Relaxed point defects in ThZnSbN (P4/nmm)

Each is one defect in a periodic cell, named by the atoms that it adds and removes. Nearby atoms may have rearranged, and its site needn't be the most stable one. Unless it was free, the lattice is the bulk crystal's, which may come from another functional.

One N vacancy (N15Sb16Th16Zn16, charge +1), loosely relaxed in r2SCAN+rVV10:
63
Lattice="-8.3371 -8.3371 0 8.3371 -8.3371 0 0 -8.3371 9.589" pbc="T T T"
N 1.067 -13.57 0.007
N -5.202 -11.46 0
N -1.033 -11.462 0
N 3.134 -11.462 0
N -7.269 -9.351 0.004
N -1.039 -7.294 0.007
N 3.136 -7.293 -0.001
N -1.031 -3.125 0.001
Th -3.119 -11.466 1.125
Th 1.04 -11.457 1.128
Th 5.218 -11.457 1.125
Th 1.058 -7.293 1.123
Th 5.205 -7.294 1.113
Th 1.041 -3.131 1.129
Th 0.963 -15.63 1.151
Th -3.027 -7.293 1.161
Sb 3.128 -13.575 2.991
Sb -5.207 -9.349 2.999
Sb -1.072 -17.684 3.094
Sb -1.076 -13.577 3.089
Sb -5.204 -13.55 3.066
Sb -1.045 -9.376 3.075
Sb 3.124 -9.372 3.063
Sb -1.044 -5.206 3.072
Zn 1.066 -17.697 4.743
Zn 1.064 -13.569 4.729
Zn 3.124 -11.489 4.749
Zn -1.051 -19.788 4.801
Zn -3.159 -17.683 4.827
Zn -5.208 -15.63 4.808
Zn 3.138 -15.629 4.776
Zn -3.149 -13.578 4.835
Zn 5.188 -13.56 4.755
Zn -1.045 -11.472 4.801
Zn -5.202 -11.435 4.756
Zn -3.143 -9.365 4.765
Zn 1.053 -9.368 4.797
Zn -1.009 -7.289 4.84
Zn 1.058 -5.225 4.792
Zn -1.086 -15.631 4.89
Sb 1.058 -19.785 6.499
Sb 1.064 -15.629 6.506
Sb 5.217 -15.629 6.515
Sb -3.134 -11.458 6.516
Sb 1.058 -11.485 6.499
Sb 5.194 -11.467 6.51
Sb -3.175 -15.632 6.609
Sb 1.083 -7.295 6.566
Th -5.2 -17.799 8.438
Th -5.198 -13.461 8.437
Th -1.036 -21.88 8.457
Th -1.029 -17.721 8.461
Th 3.133 -17.706 8.46
Th 3.134 -13.555 8.461
Th -1.03 -13.542 8.463
Th -1.035 -9.381 8.458
N -1.026 -23.967 9.583
N -3.161 -17.685 9.58
N 1.039 -17.714 9.585
N 5.215 -17.718 9.577
N -3.16 -13.573 9.574
N 1.041 -13.545 9.588
N 5.215 -13.543 9.578

One N vacancy (N15Sb16Th16Zn16, charge +2, atomic moments summing to 0.4 μB), loosely relaxed in r2SCAN+rVV10:
63
Lattice="-8.3371 -8.3371 0 8.3371 -8.3371 0 0 -8.3371 9.589" pbc="T T T"
N -1.033 -15.63 0.016
N 1.089 -13.596 0.003
N -7.247 -9.326 0.002
N -1.035 -7.293 0.021
N 3.134 -7.293 0.001
Th -3.122 -11.47 1.125
Th 1.042 -11.451 1.126
Th 5.215 -11.452 1.124
Th 1.068 -7.293 1.128
Th 5.191 -7.293 1.123
Th 1.043 -3.135 1.128
Th 0.91 -15.63 1.187
Th -2.986 -7.293 1.181
Sb 3.133 -13.583 2.986
Sb -5.202 -9.341 2.996
Sb -1.074 -17.693 3.102
Sb -1.075 -13.57 3.099
Sb -5.204 -13.544 3.065
Sb -1.033 -9.379 3.083
Sb 3.125 -9.376 3.063
Sb -1.035 -5.206 3.078
Zn 1.071 -17.694 4.739
Zn 1.074 -13.575 4.727
Zn 5.186 -13.568 4.748
Zn 3.123 -11.494 4.744
Zn -1.049 -19.794 4.808
Zn -3.163 -17.682 4.831
Zn -5.208 -15.629 4.803
Zn 3.138 -15.629 4.781
Zn -7.273 -13.566 4.796
Zn -3.152 -13.579 4.836
Zn -1.043 -11.468 4.81
Zn -5.206 -11.431 4.754
Zn -3.144 -9.357 4.76
Zn 1.064 -9.363 4.805
Zn -1.008 -7.29 4.848
Zn -1.092 -15.633 4.892
Sb 1.058 -19.787 6.497
Sb 1.056 -15.631 6.506
Sb 5.218 -15.628 6.516
Sb 1.061 -11.484 6.496
Sb 5.195 -11.481 6.503
Sb -3.133 -11.447 6.509
Sb -3.189 -15.631 6.615
Sb 1.089 -7.293 6.573
Th -5.204 -17.849 8.402
Th -5.203 -13.411 8.402
Th -1.043 -21.882 8.457
Th -1.025 -17.718 8.456
Th 3.133 -17.692 8.454
Th 3.134 -13.568 8.455
Th -1.025 -13.543 8.457
Th -1.041 -9.377 8.457
N -3.122 -21.88 9.58
N -1.033 -19.799 9.586
N 3.134 -19.795 9.57
N -3.181 -17.664 9.578
N 1.037 -17.716 9.583
N 5.215 -17.717 9.579
N -3.18 -13.595 9.576
N 1.038 -13.543 9.586
N -1.031 -11.461 9.587
N 3.135 -11.465 9.571

One Sb vacancy (N16Sb15Th16Zn16, charge -3), loosely relaxed in r2SCAN+rVV10:
63
Lattice="-8.3371 -8.3371 0 8.3371 -8.3371 0 0 -8.3371 9.589" pbc="T T T"
N 3.175 -7.3 0.013
Th 1.062 -7.304 1.044
Th 1.071 -15.639 1.11
Th -3.105 -11.486 1.075
Th 1.079 -11.492 1.078
Th 5.25 -11.468 1.069
Th -3.092 -7.299 1.067
Th 5.247 -7.302 1.1
Th 1.073 -3.116 1.066
Sb -1.018 -17.772 2.982
Sb -5.224 -13.569 3.023
Sb -0.996 -13.562 3.025
Sb -1.055 -9.371 3.041
Sb 3.147 -9.375 2.998
Sb 2.968 -13.634 3.15
Sb -5.301 -9.36 3.072
Sb -1.062 -5.258 3.057
Zn -5.109 -15.65 4.739
Zn 5.074 -13.672 4.709
Zn -3.076 -13.548 4.679
Zn -0.975 -11.49 4.74
Zn 3.121 -11.482 4.718
Zn -5.216 -11.447 4.747
Zn 5.285 -9.371 4.685
Zn -3.252 -9.271 4.72
Zn 1.067 -9.306 4.691
Zn -0.988 -19.792 4.753
Zn -7.294 -13.5 4.757
Zn -1.064 -7.319 4.847
Zn 1.033 -17.49 4.911
Zn -0.573 -15.539 5.069
Zn 1.057 -13.637 5.136
Sb -2.96 -15.641 6.427
Sb -3.09 -11.465 6.441
Sb 5.231 -11.479 6.432
Sb 1.066 -19.808 6.506
Zn 1.52 -15.641 6.515
Sb 5.159 -15.644 6.492
Sb 1.078 -11.311 6.502
Sb 1.137 -7.259 6.467
Th -1.016 -21.904 8.426
Th -5.171 -17.722 8.443
Th -1.002 -17.74 8.406
Th 3.159 -17.7 8.415
Th 3.157 -13.578 8.412
Th -5.174 -13.549 8.435
Th -0.989 -13.544 8.387
Th -1.018 -9.363 8.429
N 1.07 -21.895 9.537
N -1.009 -19.805 9.533
N 3.161 -19.827 9.547
N 1.06 -17.723 9.536
N 5.241 -17.722 9.547
N -0.999 -15.638 9.485
N -3.083 -13.56 9.549
N 1.061 -13.556 9.525
N 5.242 -13.556 9.545
N -1.009 -11.479 9.515
N 3.165 -11.463 9.534
N 1.071 -9.378 9.544
N -1.003 -23.971 9.568
N -3.083 -17.719 9.553
N -5.163 -15.633 9.553

One Sb vacancy (N16Sb15Th16Zn16, charge +1), relaxed in r2SCAN+rVV10:
63
Lattice="-8.3371 -8.3371 0 8.3371 -8.3371 0 0 -8.3371 9.589" pbc="T T T"
N -3.12 -13.539 0
N -5.197 -11.457 0.01
N 3.138 -11.467 0.01
N -3.127 -9.39 0.016
N 5.217 -9.383 0
N -3.126 -5.199 0.015
Th 1.036 -15.631 1.073
Th -3.122 -11.468 1.128
Th 1.033 -11.472 1.1
Th 5.215 -11.457 1.125
Th -3.13 -7.295 1.107
Th 1.038 -7.294 1.066
Th 5.215 -7.293 1.097
Th 1.034 -3.117 1.099
Sb -5.199 -13.547 3.041
Sb -1.053 -9.384 3.04
Sb 3.136 -9.375 3.039
Sb -1.051 -5.209 3.044
Sb -0.957 -17.673 3.141
Sb -0.96 -13.595 3.144
Sb 3.03 -13.606 3.109
Sb -5.309 -9.327 3.103
Zn 5.186 -13.561 4.733
Zn -3.152 -9.376 4.725
Zn 1.046 -9.422 4.722
Zn 1.05 -5.171 4.727
Zn -1.027 -19.804 4.798
Zn -5.136 -15.634 4.761
Zn -3.11 -13.553 4.764
Zn -5.208 -11.455 4.759
Zn -1.028 -11.469 4.797
Zn 3.12 -11.471 4.756
Zn 5.228 -9.371 4.757
Zn -1.091 -7.296 4.762
Zn 2.865 -15.635 4.929
Zn 1.055 -17.471 5.011
Zn -0.737 -15.637 4.998
Zn 1.049 -13.793 5.02
Sb 1.064 -19.728 6.499
Sb -2.994 -15.632 6.508
Sb 5.092 -15.638 6.478
Sb -3.128 -11.454 6.494
Sb 1.062 -11.531 6.502
Sb 5.205 -11.47 6.487
Sb 1.061 -7.298 6.456
Th -1.048 -21.878 8.451
Th -5.198 -17.723 8.465
Th -1.07 -17.736 8.455
Th 3.153 -17.745 8.473
Th -5.199 -13.54 8.467
Th -1.068 -13.527 8.458
Th 3.153 -13.516 8.47
Th -1.048 -9.383 8.454
N 1.032 -17.712 9.523
N -1.038 -15.632 9.527
N 3.127 -15.63 9.53
N 1.034 -13.55 9.524
N 1.036 -21.878 9.552
N -1.049 -19.806 9.584
N -5.195 -15.632 9.559
N 7.293 -15.63 9.555
N -1.047 -11.456 9.583
N 1.038 -9.384 9.552

One Sb vacancy (N16Sb15Th16Zn16, charge -1), relaxed in r2SCAN+rVV10:
63
Lattice="-8.3371 -8.3371 0 8.3371 -8.3371 0 0 -8.3371 9.589" pbc="T T T"
N -3.125 -9.382 -0.001
N -3.125 -5.206 -0.001
Th 1.043 -7.294 1.017
Th 1.044 -15.632 1.117
Th -3.117 -11.476 1.099
Th 1.048 -11.451 1.074
Th 5.221 -11.449 1.1
Th -3.132 -7.294 1.1
Th 5.228 -7.295 1.095
Th 1.048 -3.137 1.076
Sb -5.217 -13.562 2.997
Sb -1.05 -9.372 2.992
Sb 3.127 -9.375 2.996
Sb -1.055 -5.209 2.993
Sb -0.997 -17.679 3.096
Sb -1 -13.578 3.091
Sb 3.005 -13.699 3.222
Sb -5.329 -9.234 3.221
Zn -5.151 -15.639 4.74
Zn -3.106 -13.58 4.719
Zn 5.183 -13.635 4.742
Zn -1.033 -11.467 4.731
Zn 3.109 -11.486 4.714
Zn 7.305 -11.451 4.735
Zn -5.231 -11.45 4.708
Zn 1.045 -9.406 4.681
Zn 5.234 -9.351 4.729
Zn -3.153 -9.3 4.742
Zn -0.999 -7.293 4.721
Zn 1.035 -5.188 4.683
Zn 1.014 -17.414 5.094
Zn 1 -13.848 5.085
Zn -0.761 -15.635 5.227
Zn 2.697 -15.624 5.727
Sb -3.131 -11.463 6.444
Sb 5.207 -11.469 6.449
Sb 1.099 -7.297 6.433
Sb 1.048 -19.773 6.468
Sb -3.147 -15.631 6.512
Sb 5.385 -15.634 6.529
Sb 1.046 -11.494 6.466
Th -1.07 -17.728 8.418
Th 3.171 -17.719 8.414
Th -1.07 -13.535 8.415
Th 3.172 -13.544 8.417
Th -1.029 -21.889 8.456
Th -5.197 -17.716 8.464
Th -5.197 -13.546 8.463
Th -1.03 -9.374 8.455
N 1.043 -17.706 9.477
N -1.035 -15.631 9.487
N 3.148 -15.632 9.512
N 1.042 -13.557 9.477
N -1.024 -23.969 9.579
N 1.051 -21.879 9.57
N -1.037 -19.792 9.556
N 3.142 -19.797 9.568
N 5.222 -17.724 9.565
N -5.196 -15.631 9.573
N 5.222 -13.54 9.566
N -1.037 -11.472 9.555
N 3.141 -11.466 9.568
N 1.05 -9.384 9.57

One Sb vacancy (N16Sb15Th16Zn16, charge -2, atomic moments summing to 0.5 μB), relaxed in r2SCAN+rVV10:
63
Lattice="-8.3371 -8.3371 0 8.3371 -8.3371 0 0 -8.3371 9.589" pbc="T T T"
N 3.175 -7.293 0.022
Th 1.075 -15.63 1.096
Th -3.103 -11.471 1.081
Th 1.076 -11.482 1.077
Th 5.235 -11.457 1.08
Th -3.101 -7.293 1.076
Th 1.06 -7.293 1.052
Th 5.248 -7.293 1.106
Th 1.076 -3.107 1.077
Sb -1.013 -17.724 3.013
Sb -5.198 -13.556 3.024
Sb -1.003 -13.54 3.019
Sb -1.065 -9.363 3.044
Sb 3.14 -9.362 3.021
Sb 3.03 -13.621 3.106
Sb -5.303 -9.31 3.1
Sb -1.064 -5.237 3.051
Zn -1.014 -19.783 4.745
Zn 5.097 -13.666 4.742
Zn -3.067 -13.54 4.707
Zn 3.132 -11.486 4.719
Zn -5.194 -11.439 4.728
Zn 1.052 -9.38 4.695
Zn 5.265 -9.379 4.712
Zn -3.239 -9.277 4.739
Zn 1.051 -5.213 4.705
Zn -5.09 -15.626 4.762
Zn -0.997 -11.482 4.751
Zn -1.071 -7.306 4.84
Zn 1.063 -17.55 4.908
Zn -0.61 -15.637 4.947
Zn 1.066 -13.717 4.936
Sb -2.937 -15.63 6.436
Sb 1.072 -19.817 6.47
Zn 1.496 -15.641 6.51
Sb 5.16 -15.639 6.506
Sb -3.098 -11.456 6.457
Sb 5.23 -11.473 6.452
Sb 1.075 -11.438 6.48
Sb 1.133 -7.298 6.456
Th -1.023 -21.899 8.436
Th -5.171 -17.721 8.442
Th -1.005 -17.73 8.418
Th 3.161 -17.689 8.43
Th 3.16 -13.574 8.427
Th -5.171 -13.541 8.442
Th -1.004 -13.532 8.419
Th -1.023 -9.363 8.437
N 1.07 -21.888 9.537
N -5.175 -19.79 9.544
N -1.012 -19.797 9.536
N 3.161 -19.81 9.545
N 1.061 -17.717 9.544
N -5.166 -15.631 9.543
N -1.006 -15.631 9.501
N 1.062 -13.544 9.541
N -1.012 -11.466 9.537
N 1.07 -9.374 9.54
N -1.004 -23.967 9.569
N -3.097 -21.883 9.558
N -3.088 -17.714 9.56
N 5.24 -17.716 9.561
N -3.088 -13.548 9.558

One Th vacancy (N16Sb16Th15Zn16, charge -4), loosely relaxed in r2SCAN+rVV10:
63
Lattice="-8.3371 -8.3371 0 8.3371 -8.3371 0 0 -8.3371 9.589" pbc="T T T"
N -3.163 -13.519 0.035
N -5.18 -11.497 0.044
N -1.06 -11.432 0.037
N 3.155 -11.429 0.044
N -3.094 -9.404 0.036
N 1.039 -9.368 0.003
N 5.174 -9.405 0.036
N -1.025 -7.294 0.008
N 3.12 -7.294 0.01
N -3.094 -5.186 0.036
N 1.039 -5.222 0.004
N -1.061 -3.157 0.039
Th -3.128 -11.466 1.142
Th 1.041 -11.495 1.116
Th 5.208 -11.46 1.141
Th -3.153 -7.296 1.117
Th 1.042 -7.295 1.107
Th 5.237 -7.294 1.118
Th 1.041 -3.095 1.112
Sb -1.024 -17.697 2.989
Sb -1.023 -13.574 2.993
Sb 3.115 -13.563 3.011
Sb -5.223 -9.374 3.012
Sb -5.229 -13.562 3.111
Sb -1.032 -9.368 3.122
Sb 3.107 -9.366 3.112
Sb -1.031 -5.228 3.12
Zn 1.039 -17.698 4.703
Zn -1.01 -15.635 4.715
Zn 3.1 -15.637 4.729
Zn 1.046 -13.56 4.706
Zn -1.078 -19.742 4.785
Zn -7.287 -13.54 4.844
Zn -3.072 -13.518 4.753
Zn 5.167 -13.509 4.77
Zn -1.07 -11.531 4.787
Zn 3.163 -11.507 4.79
Zn -5.168 -11.424 4.794
Zn -3.171 -9.419 4.77
Zn 1.049 -9.376 4.844
Zn 5.267 -9.403 4.751
Zn -5.192 -15.633 4.871
Zn -1.041 -7.297 4.881
Sb 1.045 -19.745 6.488
Sb -3.045 -15.629 6.483
Sb 1.049 -15.629 6.492
Sb 5.154 -15.632 6.49
Sb 1.048 -11.507 6.489
Sb -3.122 -11.479 6.564
Sb 5.21 -11.442 6.562
Sb 1.061 -7.29 6.589
Th -0.991 -21.932 8.548
Th -5.255 -17.665 8.547
Th -1.056 -17.733 8.501
Th 3.147 -17.734 8.501
Th -5.256 -13.596 8.546
Th -1.056 -13.529 8.501
Th 3.145 -13.528 8.501
Th -0.992 -9.33 8.549
N 1.044 -21.656 9.449
N -4.972 -15.631 9.449
N 1.045 -9.607 9.448
N 7.065 -15.631 9.457

One Zn vacancy (N16Sb16Th16Zn15, charge -2), loosely relaxed in r2SCAN+rVV10:
63
Lattice="-8.3371 -8.3371 0 8.3371 -8.3371 0 0 -8.3371 9.589" pbc="T T T"
N -1.03 -15.63 0.018
N -1.044 -7.296 0.021
N 3.134 -7.294 0.015
Th 1.055 -15.634 1.137
Th -3.136 -11.454 1.118
Th 1.051 -11.47 1.116
Th 5.199 -11.474 1.115
Th -3.147 -7.295 1.14
Th 1.035 -7.295 1.126
Th 5.216 -7.296 1.124
Th 1.051 -3.117 1.114
Sb 3.112 -13.563 3.024
Sb -5.216 -9.36 3.023
Sb -1.02 -17.703 3.093
Sb -5.207 -13.565 3.061
Sb -1.028 -13.562 3.087
Sb -1.065 -9.37 3.09
Sb 3.126 -9.366 3.062
Sb -1.064 -5.221 3.089
Zn 3.121 -11.503 4.746
Zn -5.206 -11.423 4.748
Zn -1.04 -19.802 4.804
Zn 1.179 -17.602 4.787
Zn -5.205 -15.635 4.796
Zn 1.162 -13.661 4.788
Zn 5.087 -13.655 4.771
Zn -3.116 -13.549 4.773
Zn -1.041 -11.464 4.805
Zn 1.039 -9.38 4.77
Zn 5.221 -9.379 4.771
Zn -3.247 -9.269 4.78
Zn 1.04 -5.208 4.771
Zn -0.979 -15.633 4.873
Zn -1.099 -7.294 4.87
Sb 1.06 -19.793 6.496
Sb -3.132 -15.633 6.515
Sb 1.11 -15.633 6.547
Sb 5.156 -15.629 6.536
Sb -3.13 -11.459 6.499
Sb 1.059 -11.468 6.497
Sb 5.202 -11.469 6.495
Sb 1.062 -7.296 6.509
Th 3.132 -17.697 8.444
Th 3.133 -13.567 8.439
Th -1.046 -21.897 8.455
Th -5.206 -17.723 8.455
Th -1.032 -17.704 8.462
Th -1.031 -13.561 8.465
Th -5.207 -13.544 8.456
Th -1.042 -9.364 8.458
N 1.039 -21.887 9.575
N -1.036 -19.803 9.584
N 3.132 -19.794 9.561
N -3.132 -17.713 9.578
N 1.039 -17.713 9.587
N 5.21 -17.714 9.585
N -5.206 -15.633 9.577
N -3.132 -13.552 9.578
N 1.041 -13.55 9.587
N 5.208 -13.55 9.587
N -1.036 -11.461 9.583
N 3.134 -11.472 9.562
N 1.042 -9.376 9.574

One interstitial N atom (N17Sb16Th16Zn16, charge -1), loosely relaxed in r2SCAN+rVV10:
65
Lattice="-8.3371 -8.3371 0 8.3371 -8.3371 0 0 -8.3371 9.589" pbc="T T T"
N -1.036 -15.635 0.018
N 1.074 -13.541 0.015
N -7.249 -9.379 0.007
N -3.175 -9.379 0.008
N -1.036 -7.301 0.028
N -3.161 -5.203 0.015
Th -3.14 -11.489 1.045
Th 1.043 -11.435 1.083
Th 5.21 -11.437 1.071
Th 1.037 -7.29 1.105
Th 5.219 -7.288 1.1
Th 1.053 -3.155 1.054
Th 1.193 -15.635 1.193
Th -3.28 -7.298 1.19
N -5.214 -7.712 2.747
Sb -1.03 -17.703 3.028
Sb -1.055 -13.535 3.03
Sb -1.054 -9.368 3.026
Sb -1.039 -5.204 3.023
Sb 3.122 -13.059 3.112
Sb -5.221 -9.805 3.056
Sb 3.123 -9.232 3.11
Sb -5.216 -13.366 3.159
Zn 3.128 -15.33 4.562
Zn 1.045 -13.497 4.739
Zn 5.212 -13.504 4.735
Zn 7.304 -11.451 4.724
Zn -1.027 -11.446 4.732
Zn -3.154 -9.566 4.74
Zn 1.068 -17.884 4.756
Zn -3.082 -17.715 4.774
Zn -1.053 -15.62 4.774
Zn -5.222 -15.512 4.797
Zn -3.07 -13.554 4.808
Zn 1.007 -9.373 4.781
Zn -1.039 -7.29 4.766
Zn 0.984 -5.219 4.804
Zn 3.143 -11.195 4.986
Zn -5.203 -11.56 5.198
Sb 1.127 -15.702 6.346
Sb 5.134 -15.713 6.343
Sb -3.117 -15.649 6.515
Sb 0.991 -11.473 6.542
Sb 5.304 -11.482 6.541
Sb 1.025 -7.306 6.52
Sb 0.929 -19.849 6.608
Sb -2.988 -11.507 6.61
Th -5.208 -17.73 8.411
Th 3.132 -17.696 8.445
Th 3.133 -13.585 8.416
Th -5.208 -13.531 8.441
Th -0.997 -21.921 8.506
Th -1.066 -17.683 8.505
Th -1.071 -13.601 8.502
Th -1.002 -9.352 8.506
N 3.135 -19.765 9.534
N -5.208 -15.624 9.468
N 1.048 -13.584 9.541
N 5.203 -13.578 9.544
N 3.132 -11.503 9.479
N -1.025 -19.795 9.586
N 1.044 -17.686 9.56
N 5.207 -17.69 9.561
N 3.136 -15.631 9.582
N -1.027 -11.47 9.572

One interstitial N atom (N17Sb16Th16Zn16, charge -3), loosely relaxed in r2SCAN+rVV10:
65
Lattice="-8.3371 -8.3371 0 8.3371 -8.3371 0 0 -8.3371 9.589" pbc="T T T"
N -3.09 -13.544 0.033
N 1.049 -13.515 0.002
N -5.188 -11.438 0.024
N -7.29 -9.378 0.047
N 1.059 -9.338 0.007
N -5.175 -7.294 0.023
N -1.01 -7.276 0.024
N -1.034 -15.63 0.066
N 3.147 -7.277 0.076
N 1.049 -5.199 0.064
Th 5.168 -11.493 0.994
Th 1.058 -11.451 1.087
Th -3.075 -11.443 1.08
Th -3.114 -7.28 1.106
Th 1.051 -7.286 1.149
Th 5.225 -7.297 1.146
Th 1.036 -3.113 1.118
Th 1.034 -15.656 1.29
Sb 6.85 -9.683 2.958
Sb -4.883 -9.523 3.021
Sb -5.234 -13.553 3.115
Sb -1.033 -13.385 3.059
Sb 3.177 -13.428 3.079
Sb 3.143 -9.373 3.104
Sb -1.068 -9.332 3.102
Sb -1.028 -5.247 3.112
N 0.77 -16.218 3.522
Zn 0.95 -18.103 4.043
Zn 2.488 -15.69 4.354
Zn -0.763 -15.653 4.621
Zn -3.084 -13.498 4.73
Zn 1.037 -9.278 4.73
Zn 5.186 -13.572 4.829
Zn -5.181 -11.45 4.833
Zn 7.221 -11.525 4.835
Zn -1.073 -11.384 4.843
Zn -5.135 -15.633 4.854
Zn -7.293 -13.505 4.869
Zn 1.042 -13.426 4.87
Zn 3.165 -11.428 4.871
Zn -1.028 -7.279 4.861
Zn -3.15 -17.76 4.956
Zn -3.1 -9.324 4.982
Sb 1.031 -19.623 6.438
Sb -2.949 -15.585 6.448
Sb 1.052 -11.319 6.535
Sb 5.245 -15.574 6.58
Sb -3.115 -11.493 6.591
Sb 5.204 -11.501 6.642
Sb 1.107 -7.268 6.563
Sb 1.188 -15.463 6.677
Th -0.998 -17.668 8.445
Th 3.128 -17.653 8.442
Th -1.007 -21.909 8.5
Th -5.203 -17.687 8.512
Th -5.239 -13.584 8.466
Th -0.985 -13.551 8.463
Th 3.144 -13.54 8.525
Th -1.023 -9.333 8.5
N -0.989 -19.764 9.543
N 3.101 -19.794 9.497
N -3.091 -17.684 9.543
N 5.194 -17.688 9.54
N -3.125 -13.581 9.526
N -1.02 -11.461 9.549

One interstitial Sb atom (N16Sb17Th16Zn16, charge +1), loosely relaxed in r2SCAN+rVV10:
65
Lattice="-8.3371 -8.3371 0 8.3371 -8.3371 0 0 -8.3371 9.589" pbc="T T T"
N -1.016 -11.47 0.01
N 3.152 -7.289 0.03
N 1.044 -5.273 0.042
N 5.234 -5.25 0.009
N -1.063 -15.582 0.068
N -5.133 -11.579 0.103
N -7.251 -9.511 0.242
N -3.011 -9.507 0.241
N -1.023 -7.355 0.194
Th 5.137 -11.45 0.983
Th 1.05 -11.448 1.079
Th 5.228 -7.326 1.148
Th 0.924 -15.464 1.161
Th -3.052 -11.616 1.236
Th 1.132 -7.321 1.191
Th 1.031 -3.219 1.172
Th -2.597 -7.796 1.751
Sb -1.042 -17.738 2.939
Sb 3.139 -13.553 3.037
Sb -5.215 -9.402 3.007
Sb -1.128 -5.177 2.967
Sb -5.14 -13.593 3.107
Sb 3.155 -9.452 3.115
Sb -0.986 -13.552 3.158
Sb -0.723 -9.605 3.35
Zn 1.02 -17.463 4.629
Zn 7.15 -11.433 4.645
Zn 0.986 -5.098 4.627
Zn -3.047 -17.645 4.747
Zn -3.097 -9.364 4.702
Zn -0.974 -7.236 4.748
Zn -5.152 -15.654 4.84
Zn -1.105 -15.705 4.771
Zn 3.141 -15.645 4.786
Zn 5.186 -13.521 4.792
Zn -5.195 -11.427 4.755
Zn -3.083 -13.536 4.882
Zn 1.157 -13.429 4.851
Zn 3.088 -11.524 4.867
Zn -0.9 -11.645 5.043
Zn 1.314 -9.316 5.1
Sb 0.896 -19.552 6.286
Sb 1.022 -7.044 6.434
Sb 5.269 -15.614 6.462
Sb 1.019 -15.522 6.497
Sb 5.238 -11.417 6.514
Sb -3.085 -11.323 6.487
Sb -3.098 -15.636 6.573
Sb 1.113 -11.419 6.745
Th -5.439 -12.998 7.946
Th -1.07 -21.85 8.425
Th 3.124 -17.578 8.4
Th -5.033 -17.957 8.524
Th -1.022 -17.728 8.522
Th 3.154 -13.569 8.499
Th -0.936 -9.341 8.514
Th -1.069 -13.629 8.554
N -6.989 -16.795 8.881
N -3.335 -13.413 9.255
N 1 -21.778 9.446
N 3.056 -19.66 9.438
N 5.213 -17.686 9.533
N 1.044 -17.672 9.575
Sb -4.594 -15.103 9.579
N -1.071 -11.523 9.581

One interstitial Sb atom (N16Sb17Th16Zn16, charge +3), loosely relaxed in r2SCAN+rVV10:
65
Lattice="-8.3371 -8.3371 0 8.3371 -8.3371 0 0 -8.3371 9.589" pbc="T T T"
Th 1.031 -15.553 0.907
Th 1.041 -3.126 1.026
Th -3.115 -11.451 1.071
Th 5.194 -11.453 1.075
Th 1.037 -11.421 1.099
Th -3.129 -7.268 1.069
Th 1.041 -7.268 1.09
Th 5.208 -7.263 1.061
Sb -5.171 -13.548 3.015
Sb -1.104 -9.438 3.033
Sb 3.19 -9.425 3.011
Sb -1.091 -5.221 3.019
Sb -1.039 -13.606 3.118
Sb 3.103 -13.577 3.128
Sb -1.207 -17.868 3.174
Sb -5.048 -9.54 3.171
Sb 1.059 -16.204 3.893
Zn 1.048 -18.909 4.188
Zn 1.054 -9.284 4.668
Zn -1.015 -7.311 4.697
Zn 3.116 -7.302 4.681
Zn 1.047 -5.146 4.693
Zn -3.157 -13.501 4.778
Zn 5.243 -13.481 4.784
Zn -1.051 -11.438 4.811
Zn 3.136 -11.414 4.816
Zn -3.243 -17.668 4.943
Zn 1.038 -13.246 4.862
Zn -1.318 -15.472 5.037
Zn 3.414 -15.448 5.032
Zn 7.199 -11.65 4.968
Zn -5.104 -11.646 4.973
Zn -3.008 -9.347 4.951
Sb 1.063 -7.203 6.416
Sb 1.047 -11.254 6.529
Sb 1.056 -19.742 6.608
Sb -3.283 -15.568 6.614
Sb 5.379 -15.561 6.601
Sb 1.05 -15.532 6.613
Sb -3.058 -11.459 6.592
Sb 5.159 -11.438 6.593
Th -1.041 -21.816 8.41
Th -5.203 -17.693 8.44
Th -5.203 -13.481 8.421
Th -1.058 -13.502 8.445
Th 3.149 -13.5 8.439
Th -1.044 -9.359 8.435
Th -1.048 -17.681 8.46
Th 3.139 -17.68 8.456
N 1.036 -21.804 9.514
N -5.183 -15.59 9.534
N 3.133 -15.598 9.545
N 7.279 -15.588 9.498
N 1.037 -13.549 9.512
N 1.039 -9.364 9.544
N -3.118 -21.854 9.558
N -5.196 -19.778 9.563
N -1.023 -19.761 9.572
N 3.121 -19.765 9.57
N -3.135 -17.694 9.566
N 1.043 -17.683 9.578
N 5.211 -17.692 9.563
N -1.034 -15.602 9.556
N -3.134 -13.519 9.569
N -1.047 -11.439 9.56
